Relaxed surfaces of W2P (P4/nmm)

Miller indices refer to the conventional cell with roughly a = 3.2 Å, c = 8.5 Å. A slab's termination, or an adsorbate's site, needn't be the most stable one. Unless it was free, the lattice is the bulk crystal's, which may come from another functional.

A (001) slab (2 P and 4 W atoms), relaxed in RPBE:
6
Lattice="3.2005 0 0 0 3.2005 0 0 0 21.955" pbc="T T F"
P 0.8 0.8 7.459
W 2.4 2.4 8.571
W 0.8 0.8 10.221
W 2.4 2.4 11.734
W 0.8 0.8 13.384
P 2.4 2.4 14.496

A (001) slab with H added as an adsorbate (1 H, 8 P and 16 W atoms), relaxed in RPBE with the first 12 atoms held:
25
Lattice="6.401 0 0 0 6.401 0 0 0 21.955" pbc="T T F"
P 0.8 0.8 6.209
P 4.001 0.8 6.209
P 0.8 4.001 6.209
P 4.001 4.001 6.209
W 2.4 2.4 7.321
W 5.601 2.4 7.321
W 2.4 5.601 7.321
W 5.601 5.601 7.321
W 0.8 0.8 8.971
W 4.001 0.8 8.971
W 0.8 4.001 8.971
W 4.001 4.001 8.971
W 2.395 2.395 10.485
W 5.607 2.395 10.485
W 2.395 5.607 10.485
W 5.607 5.607 10.485
W 4.001 4.001 12.11
W 0.8 0.8 12.247
W 4.001 0.8 12.152
W 0.8 4.001 12.152
P 2.424 2.424 13.242
P 5.578 2.424 13.242
P 2.424 5.578 13.242
P 5.578 5.578 13.242
H 0.8 0.8 13.988

A (001) slab with H added as an adsorbate (1 H, 8 P and 16 W atoms), relaxed in RPBE with the first 12 atoms held:
25
Lattice="6.401 0 0 0 6.401 0 0 0 21.955" pbc="T T F"
P 0.8 0.8 6.209
P 4.001 0.8 6.209
P 0.8 4.001 6.209
P 4.001 4.001 6.209
W 2.4 2.4 7.321
W 5.601 2.4 7.321
W 2.4 5.601 7.321
W 5.601 5.601 7.321
W 0.8 0.8 8.971
W 4.001 0.8 8.971
W 0.8 4.001 8.971
W 4.001 4.001 8.971
W 2.4 2.4 10.419
W 5.601 2.401 10.501
W 2.401 5.601 10.501
W 5.601 5.601 10.457
W 0.86 0.86 12.151
W 3.943 0.859 12.154
W 0.859 3.943 12.154
W 3.944 3.944 12.156
P 5.603 5.603 13.123
P 5.602 2.4 13.295
P 2.4 5.602 13.295
P 2.402 2.402 13.403
H 2.404 2.404 14.842

A (001) slab with Cl added as an adsorbate (1 Cl, 8 P and 16 W atoms), relaxed in RPBE with the first 12 atoms held:
25
Lattice="6.401 0 0 0 6.401 0 0 0 21.955" pbc="T T F"
P 0.8 0.8 6.209
P 4.001 0.8 6.209
P 0.8 4.001 6.209
P 4.001 4.001 6.209
W 2.4 2.4 7.321
W 5.601 2.4 7.321
W 2.4 5.601 7.321
W 5.601 5.601 7.321
W 0.8 0.8 8.971
W 4.001 0.8 8.971
W 0.8 4.001 8.971
W 4.001 4.001 8.971
W 2.4 2.4 10.435
W 5.601 2.401 10.496
W 2.401 5.601 10.496
W 5.601 5.601 10.457
W 3.953 0.849 12.15
W 0.85 0.85 12.149
W 0.849 3.953 12.15
W 3.954 3.954 12.151
P 5.603 5.603 13.135
P 5.602 2.4 13.272
P 2.4 5.602 13.272
P 2.402 2.402 13.366
Cl 2.399 2.399 15.514

A (001) slab with Cl added as an adsorbate (1 Cl, 8 P and 16 W atoms), relaxed in RPBE with the first 12 atoms held:
25
Lattice="6.401 0 0 0 6.401 0 0 0 21.955" pbc="T T F"
P 0.8 0.8 6.209
P 4.001 0.8 6.209
P 0.8 4.001 6.209
P 4.001 4.001 6.209
W 2.4 2.4 7.321
W 5.601 2.4 7.321
W 2.4 5.601 7.321
W 5.601 5.601 7.321
W 0.8 0.8 8.971
W 4.001 0.8 8.971
W 0.8 4.001 8.971
W 4.001 4.001 8.971
W 2.388 2.388 10.479
W 5.613 2.388 10.479
W 2.388 5.613 10.479
W 5.613 5.613 10.479
W 4.001 4 12.084
W 4.001 0.8 12.158
W 0.8 4.001 12.158
W 0.8 0.801 12.277
P 2.438 2.438 13.225
P 5.563 2.438 13.225
P 2.438 5.563 13.224
P 5.563 5.563 13.224
Cl 0.8 0.799 14.993
